Relaxed structures from a DFT study of the rock-salt TiC(001) / fcc Ir(111) junction

They can include metastable forms and reference structures, such as a clean host or a free molecule. Learned potentials proposed many of the starting structures, and made any amorphous part.

The stack (55 C, 77 Ir and 55 Ti atoms), relaxed in r2SCAN under constraints:
187
Lattice="9.7398 0 0 -2.9596 10.5465 0 0 0 33" pbc="T T F"
C 0 0 6.5
Ti 4.87 0 6.5
Ti 1.945 0.959 6.5
C 6.814 0.959 6.5
C 3.889 1.918 6.5
Ti 8.759 1.918 6.5
C 0.964 2.876 6.5
Ti 5.834 2.876 6.5
Ti 2.908 3.835 6.5
C 7.778 3.835 6.5
Ti -0.017 4.794 6.5
C 4.853 4.794 6.5
C 1.927 5.753 6.5
Ti 6.797 5.753 6.5
C -0.998 6.711 6.5
Ti 3.872 6.711 6.5
Ti 0.947 7.67 6.5
C 5.816 7.67 6.5
Ti -1.979 8.629 6.5
C 2.891 8.629 6.5
C -0.034 9.588 6.5
Ti 4.836 9.588 6.5
Ti 0 0 8.665
C 4.87 0 8.665
C 1.945 0.959 8.665
Ti 6.814 0.959 8.665
Ti 3.889 1.918 8.665
C 8.759 1.918 8.665
Ti 0.964 2.876 8.665
C 5.834 2.876 8.665
C 2.908 3.835 8.665
Ti 7.778 3.835 8.665
C -0.017 4.794 8.665
Ti 4.853 4.794 8.665
Ti 1.927 5.753 8.665
C 6.797 5.753 8.665
Ti -0.998 6.711 8.665
C 3.872 6.711 8.665
C 0.947 7.67 8.665
Ti 5.816 7.67 8.665
C -1.979 8.629 8.665
Ti 2.891 8.629 8.665
Ti -0.034 9.588 8.665
C 4.836 9.588 8.665
Ti 1.943 0.954 10.822
C 6.821 0.956 10.812
C 3.892 1.919 10.813
Ti 8.761 1.909 10.821
C 0.962 2.879 10.83
Ti 5.829 2.879 10.818
Ti 2.91 3.842 10.82
C 7.779 3.839 10.833
Ti -0.018 4.804 10.821
C 4.848 4.796 10.822
C 1.927 5.759 10.822
Ti 6.796 5.755 10.822
C -0.999 6.713 10.823
Ti 3.868 6.709 10.835
Ti 0.945 7.67 10.834
C 5.819 7.665 10.842
Ti -1.975 8.629 10.834
C 2.892 8.625 10.816
C -0.04 9.587 10.82
Ti 4.839 9.585 10.819
C -2.957 10.545 10.817
Ti 1.911 10.544 10.824
Ti 0.952 2.881 12.941
Ti 7.792 3.826 12.942
C 1.939 0.969 12.978
Ti 6.827 0.961 12.954
Ti 3.881 1.912 12.958
C 8.771 1.93 13.001
C 5.846 2.881 12.957
C 2.89 3.84 12.966
C -0.021 4.793 12.99
Ti 4.849 4.806 12.994
Ti 1.925 5.776 12.985
C 6.797 5.75 13.007
Ti -1.007 6.729 12.993
C 3.881 6.715 13.036
C 0.941 7.683 13
Ti 5.818 7.657 12.965
C -1.989 8.619 13.035
Ti 2.89 8.617 12.978
Ti -0.036 9.585 12.978
C 4.848 9.566 12.964
Ti -2.944 10.537 12.988
C 1.91 10.543 12.956
Ti 4.883 0.005 15.036
Ti 5.802 2.841 15.011
Ti 2.877 3.847 15.024
Ti 4.818 9.601 15.012
C 0.039 0.003 15.13
Ti 1.959 0.938 15.069
C 6.858 0.926 15.087
C 3.934 1.892 15.122
Ti 8.753 1.866 15.122
Ti 0.016 4.892 15.075
Ti 6.847 5.698 15.092
C 1.909 5.8 15.143
Ti 0.936 7.728 15.14
C 2.879 8.65 15.126
C -0.037 9.607 15.138
C 4.777 4.767 15.163
C -0.997 6.738 15.162
Ti 3.857 6.703 15.211
Ti -1.982 8.632 15.198
C 0.965 2.912 15.414
C 7.802 3.814 15.421
C 5.81 7.641 15.481
Ir 0.248 0.177 17.143
Ir 7.146 0.768 17.119
Ir 4.572 1.707 17.125
Ir -0.383 3.528 17.09
Ir 1.789 5.995 17.136
Ir 2.73 8.963 17.11
Ir 0.036 9.906 17.121
Ir 2.02 2.481 17.205
Ir 4.169 4.403 17.161
Ir -0.871 6.679 17.159
Ir 6.734 3.563 17.265
Ir 6.02 6.274 17.331
Ir 5.341 8.667 17.305
Ir 1.794 0.622 19.288
Ir 8.857 1.287 19.316
Ir -0.446 8.517 19.335
Ir 1.444 10.484 19.301
Ir 6.241 1.942 19.356
Ir 3.619 2.668 19.378
Ir 0.991 3.289 19.411
Ir 8.185 3.941 19.438
Ir 5.59 4.637 19.409
Ir 2.944 5.284 19.402
Ir 0.324 5.907 19.397
Ir 7.471 6.605 19.422
Ir 2.179 7.833 19.389
Ir 6.716 9.252 19.412
Ir 4.047 9.836 19.36
Ir 4.806 7.252 19.489
Ir 5.908 0.436 21.608
Ir 3.294 1.093 21.568
Ir 0.661 1.754 21.582
Ir 7.777 2.414 21.602
Ir 5.16 3.072 21.604
Ir 2.541 3.741 21.609
Ir -0.071 4.398 21.611
Ir 7.057 5.063 21.631
Ir 4.434 5.709 21.635
Ir 1.814 6.368 21.637
Ir -0.804 7.039 21.632
Ir 6.318 7.695 21.635
Ir 3.678 8.35 21.619
Ir 1.071 9.004 21.578
Ir -1.534 9.674 21.59
Ir 5.572 10.33 21.604
Ir 0.292 0.223 23.804
Ir 7.412 0.882 23.804
Ir 4.792 1.541 23.804
Ir 2.172 2.2 23.804
Ir -0.448 2.859 23.804
Ir 6.672 3.518 23.804
Ir 4.052 4.177 23.804
Ir 1.432 4.837 23.804
Ir -1.188 5.496 23.804
Ir 5.932 6.155 23.804
Ir 3.312 6.814 23.804
Ir 0.692 7.473 23.804
Ir -1.928 8.132 23.804
Ir 5.192 8.792 23.804
Ir 2.572 9.451 23.804
Ir -0.048 10.11 23.804
Ir 4.415 0.008 26.022
Ir 1.795 0.668 26.022
Ir 8.915 1.327 26.022
Ir 6.295 1.986 26.022
Ir 3.675 2.645 26.022
Ir 1.055 3.304 26.022
Ir 8.175 3.963 26.022
Ir 5.555 4.622 26.022
Ir 2.935 5.282 26.022
Ir 0.315 5.941 26.022
Ir 7.435 6.6 26.022
Ir 4.815 7.259 26.022
Ir 2.195 7.918 26.022
Ir -0.425 8.577 26.022
Ir 6.695 9.237 26.022
Ir 4.075 9.896 26.022

The stack (55 C, 80 Ir and 55 Ti atoms), relaxed in r2SCAN under constraints:
190
Lattice="9.7398 0 0 -2.9596 10.5465 0 0 0 33" pbc="T T F"
C 0 0 6.5
Ti 4.87 0 6.5
Ti 1.945 0.959 6.5
C 6.814 0.959 6.5
C 3.889 1.918 6.5
Ti 8.759 1.918 6.5
C 0.964 2.876 6.5
Ti 5.834 2.876 6.5
Ti 2.908 3.835 6.5
C 7.778 3.835 6.5
Ti -0.017 4.794 6.5
C 4.853 4.794 6.5
C 1.927 5.753 6.5
Ti 6.797 5.753 6.5
C -0.998 6.711 6.5
Ti 3.872 6.711 6.5
Ti 0.947 7.67 6.5
C 5.816 7.67 6.5
Ti -1.979 8.629 6.5
C 2.891 8.629 6.5
C -0.034 9.588 6.5
Ti 4.836 9.588 6.5
Ti 0 0 8.665
C 4.87 0 8.665
C 1.945 0.959 8.665
Ti 6.814 0.959 8.665
Ti 3.889 1.918 8.665
C 8.759 1.918 8.665
Ti 0.964 2.876 8.665
C 5.834 2.876 8.665
C 2.908 3.835 8.665
Ti 7.778 3.835 8.665
C -0.017 4.794 8.665
Ti 4.853 4.794 8.665
Ti 1.927 5.753 8.665
C 6.797 5.753 8.665
Ti -0.998 6.711 8.665
C 3.872 6.711 8.665
C 0.947 7.67 8.665
Ti 5.816 7.67 8.665
C -1.979 8.629 8.665
Ti 2.891 8.629 8.665
Ti -0.034 9.588 8.665
C 4.836 9.588 8.665
C 0.001 0 10.841
Ti 4.872 0.002 10.825
Ti 1.951 0.96 10.826
C 6.814 0.959 10.832
C 3.89 1.914 10.826
Ti 8.761 1.917 10.826
C 0.969 2.873 10.821
Ti 5.838 2.869 10.823
Ti 2.905 3.829 10.819
C 7.784 3.831 10.82
Ti -0.018 4.791 10.821
C 4.854 4.794 10.824
C 1.923 5.754 10.819
Ti 6.8 5.757 10.816
C -1.005 6.714 10.82
Ti 3.869 6.719 10.818
Ti 0.944 7.674 10.825
C 5.814 7.674 10.819
Ti -1.98 8.628 10.824
C 2.892 8.633 10.826
C -0.034 9.589 10.833
Ti 4.831 9.587 10.824
Ti 4.852 4.795 12.92
Ti 0.003 0.001 12.965
C 4.871 -0.001 13.015
C 1.946 0.947 13.013
Ti 6.826 0.96 12.998
Ti 3.9 1.922 12.99
C 8.767 1.91 12.99
Ti 0.972 2.873 12.982
C 5.839 2.889 12.979
C 2.922 3.841 12.973
Ti 7.781 3.838 12.966
C -0.013 4.793 12.963
Ti 1.925 5.749 12.951
C 6.786 5.748 12.964
Ti -1.002 6.708 12.971
C 3.866 6.702 12.964
C 0.943 7.669 12.971
Ti 5.808 7.673 12.982
C -1.981 8.642 12.999
Ti 2.882 8.633 12.989
Ti -0.038 9.588 12.987
C 4.84 9.6 13.015
Ti -0.007 4.79 15.047
Ti 6.782 5.756 15.042
Ti 3.848 6.709 15.038
Ti 4.86 0.015 15.125
Ti 1.923 0.996 15.121
Ti 8.739 1.962 15.083
Ti 5.843 2.902 15.067
Ti 2.929 3.833 15.058
Ti 0.954 7.633 15.056
C 5.765 7.636 15.139
Ti -1.944 8.579 15.095
Ti 4.853 9.551 15.131
C 6.82 1.02 15.225
C 3.927 1.961 15.172
C 1.034 2.905 15.152
C 7.85 3.848 15.185
C 1.878 5.747 15.229
C -1.075 6.688 15.15
C 2.876 8.585 15.18
C -0.027 9.539 15.278
C 0.007 0.011 15.406
C 4.854 4.809 15.393
Ir 6.841 1.774 17.248
Ir 4.174 2.475 17.213
Ir 1.487 3.163 17.205
Ir 8.587 3.841 17.247
Ir -1.657 6.577 17.209
Ir 5.427 7.265 17.179
Ir 2.767 7.949 17.199
Ir 6.039 4.573 17.31
Ir 3.531 5.27 17.289
Ir 0.963 5.919 17.266
Ir 0.122 8.623 17.301
Ir -0.252 1.14 17.396
Ir -2.52 9.227 17.492
Ir 2.373 0.569 17.581
Ir 4.602 9.831 17.623
Ir 2.013 10.482 17.634
Ir 3.082 3.649 19.534
Ir 0.459 4.311 19.508
Ir 7.588 4.971 19.513
Ir 4.983 5.633 19.544
Ir 2.385 6.287 19.531
Ir -0.224 6.945 19.53
Ir 1.218 1.697 19.621
Ir 8.334 2.329 19.561
Ir 5.709 2.981 19.553
Ir 6.889 7.593 19.553
Ir 4.241 8.234 19.616
Ir 1.604 8.894 19.64
Ir 6.455 0.394 19.723
Ir 3.846 1.058 19.697
Ir -1.023 9.568 19.676
Ir 6.098 10.256 19.718
Ir 0.837 0.152 21.849
Ir 2.71 2.146 21.832
Ir 0.097 2.801 21.804
Ir 7.222 3.457 21.797
Ir 4.598 4.11 21.798
Ir 1.973 4.767 21.788
Ir -0.639 5.421 21.784
Ir 6.486 6.072 21.783
Ir 3.866 6.72 21.8
Ir 1.246 7.376 21.814
Ir -1.37 8.033 21.823
Ir 5.749 8.693 21.831
Ir 3.122 9.357 21.839
Ir 0.496 10.023 21.842
Ir 7.956 0.822 21.856
Ir 5.332 1.486 21.855
Ir 2.343 0.589 24.015
Ir -0.276 1.248 24.015
Ir 6.843 1.908 24.015
Ir 4.223 2.567 24.015
Ir 1.604 3.226 24.015
Ir -1.016 3.885 24.015
Ir 6.103 4.544 24.015
Ir 3.484 5.203 24.015
Ir 0.864 5.863 24.015
Ir -1.756 6.522 24.015
Ir 5.364 7.181 24.015
Ir 2.744 7.84 24.015
Ir 0.124 8.499 24.015
Ir -2.496 9.158 24.015
Ir 4.624 9.817 24.015
Ir 2.004 10.477 24.015
Ir 6.466 0.375 26.233
Ir 3.846 1.034 26.233
Ir 1.227 1.693 26.233
Ir 8.346 2.353 26.233
Ir 5.726 3.012 26.233
Ir 3.107 3.671 26.233
Ir 0.487 4.33 26.233
Ir 7.607 4.989 26.233
Ir 4.987 5.648 26.233
Ir 2.367 6.308 26.233
Ir -0.253 6.967 26.233
Ir 6.867 7.626 26.233
Ir 4.247 8.285 26.233
Ir 1.627 8.944 26.233
Ir -0.993 9.603 26.233
Ir 6.127 10.262 26.233

One of the parted halves (55 C and 55 Ti atoms), relaxed in r2SCAN with the first 44 atoms held:
110
Lattice="9.7398 0 0 -2.9596 10.5465 0 0 0 33" pbc="T T F"
C 0 0 6.5
Ti 4.87 0 6.5
Ti 1.945 0.959 6.5
C 6.814 0.959 6.5
C 3.889 1.918 6.5
Ti 8.759 1.918 6.5
C 0.964 2.876 6.5
Ti 5.834 2.876 6.5
Ti 2.908 3.835 6.5
C 7.778 3.835 6.5
Ti -0.017 4.794 6.5
C 4.853 4.794 6.5
C 1.927 5.753 6.5
Ti 6.797 5.753 6.5
C -0.998 6.711 6.5
Ti 3.872 6.711 6.5
Ti 0.947 7.67 6.5
C 5.816 7.67 6.5
Ti -1.979 8.629 6.5
C 2.891 8.629 6.5
C -0.034 9.588 6.5
Ti 4.836 9.588 6.5
Ti 0 0 8.665
C 4.87 0 8.665
C 1.945 0.959 8.665
Ti 6.814 0.959 8.665
Ti 3.889 1.918 8.665
C 8.759 1.918 8.665
Ti 0.964 2.876 8.665
C 5.834 2.876 8.665
C 2.908 3.835 8.665
Ti 7.778 3.835 8.665
C -0.017 4.794 8.665
Ti 4.853 4.794 8.665
Ti 1.927 5.753 8.665
C 6.797 5.753 8.665
Ti -0.998 6.711 8.665
C 3.872 6.711 8.665
C 0.947 7.67 8.665
Ti 5.816 7.67 8.665
C -1.979 8.629 8.665
Ti 2.891 8.629 8.665
Ti -0.034 9.588 8.665
C 4.836 9.588 8.665
C 0 0 10.829
Ti 4.87 0 10.824
Ti 1.945 0.959 10.824
C 6.815 0.959 10.829
C 3.89 1.918 10.829
Ti 8.759 1.918 10.824
C 0.965 2.876 10.829
Ti 5.834 2.876 10.824
Ti 2.909 3.835 10.824
C 7.779 3.835 10.829
Ti -0.017 4.794 10.824
C 4.853 4.794 10.829
C 1.928 5.753 10.829
Ti 6.798 5.752 10.824
C -0.997 6.711 10.829
Ti 3.873 6.711 10.824
Ti 0.947 7.67 10.824
C 5.817 7.67 10.829
Ti -1.979 8.629 10.824
C 2.891 8.629 10.829
C -0.034 9.588 10.829
Ti 4.836 9.588 10.824
Ti 0.001 0 12.975
C 4.871 0 13.002
C 1.945 0.959 13.003
Ti 6.816 0.959 12.975
Ti 3.89 1.918 12.974
C 8.76 1.918 13.003
Ti 0.965 2.877 12.975
C 5.835 2.876 13.002
C 2.909 3.835 13.002
Ti 7.78 3.835 12.975
C -0.016 4.794 13.003
Ti 4.854 4.794 12.975
Ti 1.929 5.753 12.975
C 6.798 5.753 13.003
Ti -0.996 6.712 12.975
C 3.873 6.711 13.002
C 0.947 7.67 13.003
Ti 5.818 7.67 12.975
C -1.978 8.629 13.003
Ti 2.892 8.629 12.974
Ti -0.033 9.588 12.975
C 4.836 9.587 13.002
Ti 4.871 0 15.081
Ti 1.945 0.96 15.08
Ti 8.761 1.918 15.08
Ti 5.834 2.876 15.08
Ti 2.91 3.836 15.08
Ti -0.016 4.795 15.08
Ti 6.799 5.753 15.08
Ti 3.873 6.711 15.081
Ti 0.948 7.671 15.08
Ti -1.977 8.629 15.08
Ti 4.837 9.587 15.08
C 0.001 0 15.181
C 6.815 0.959 15.181
C 3.891 1.918 15.181
C 0.965 2.877 15.181
C 7.78 3.836 15.181
C 4.854 4.794 15.181
C 1.929 5.753 15.181
C -0.997 6.712 15.181
C 5.818 7.67 15.181
C 2.892 8.629 15.181
C -0.033 9.588 15.181

One of the parted halves (80 Ir atoms), relaxed in r2SCAN with the first 32 atoms held:
80
Lattice="9.7398 0 0 -2.9596 10.5465 0 0 0 33" pbc="T T F"
Ir 2.407 0.396 23.888
Ir -0.213 1.055 23.888
Ir 6.907 1.714 23.888
Ir 4.287 2.374 23.888
Ir 1.667 3.033 23.888
Ir -0.953 3.692 23.888
Ir 6.167 4.351 23.888
Ir 3.547 5.01 23.888
Ir 0.927 5.669 23.888
Ir -1.693 6.329 23.888
Ir 5.427 6.988 23.888
Ir 2.807 7.647 23.888
Ir 0.187 8.306 23.888
Ir -2.433 8.965 23.888
Ir 4.687 9.624 23.888
Ir 2.067 10.284 23.888
Ir 6.53 0.182 26.107
Ir 3.91 0.841 26.107
Ir 1.29 1.5 26.107
Ir 8.41 2.159 26.107
Ir 5.79 2.819 26.107
Ir 3.17 3.478 26.107
Ir 0.55 4.137 26.107
Ir 7.67 4.796 26.107
Ir 5.05 5.455 26.107
Ir 2.43 6.114 26.107
Ir -0.19 6.774 26.107
Ir 6.93 7.433 26.107
Ir 4.31 8.092 26.107
Ir 1.69 8.751 26.107
Ir -0.929 9.41 26.107
Ir 6.19 10.069 26.107
Ir 2.399 0.379 17.299
Ir -0.22 1.039 17.299
Ir 6.899 1.697 17.3
Ir 4.28 2.357 17.299
Ir 1.661 3.015 17.299
Ir -0.959 3.675 17.299
Ir 6.16 4.334 17.3
Ir 3.541 4.994 17.3
Ir 0.92 5.652 17.298
Ir -1.7 6.311 17.298
Ir 5.419 6.97 17.298
Ir 2.799 7.629 17.298
Ir 0.18 8.289 17.298
Ir -2.44 8.949 17.299
Ir 4.68 9.607 17.299
Ir 2.06 10.267 17.298
Ir 6.523 0.165 19.468
Ir 3.904 0.824 19.468
Ir 1.284 1.484 19.468
Ir 8.404 2.142 19.468
Ir 5.784 2.802 19.469
Ir 3.164 3.461 19.468
Ir 0.544 4.12 19.468
Ir 7.664 4.779 19.467
Ir 5.044 5.439 19.469
Ir 2.423 6.098 19.468
Ir -0.196 6.757 19.467
Ir 6.923 7.416 19.467
Ir 4.303 8.075 19.467
Ir 1.684 8.734 19.467
Ir -0.937 9.394 19.467
Ir 6.183 10.052 19.468
Ir 8.025 0.61 21.683
Ir 5.405 1.269 21.683
Ir 2.785 1.928 21.683
Ir 0.165 2.587 21.683
Ir 7.285 3.247 21.683
Ir 4.665 3.906 21.683
Ir 2.046 4.565 21.683
Ir -0.574 5.224 21.683
Ir 6.546 5.883 21.683
Ir 3.925 6.542 21.683
Ir 1.305 7.202 21.683
Ir -1.315 7.86 21.682
Ir 5.805 8.52 21.683
Ir 3.185 9.179 21.683
Ir 0.565 9.838 21.682
Ir -2.054 10.497 21.683
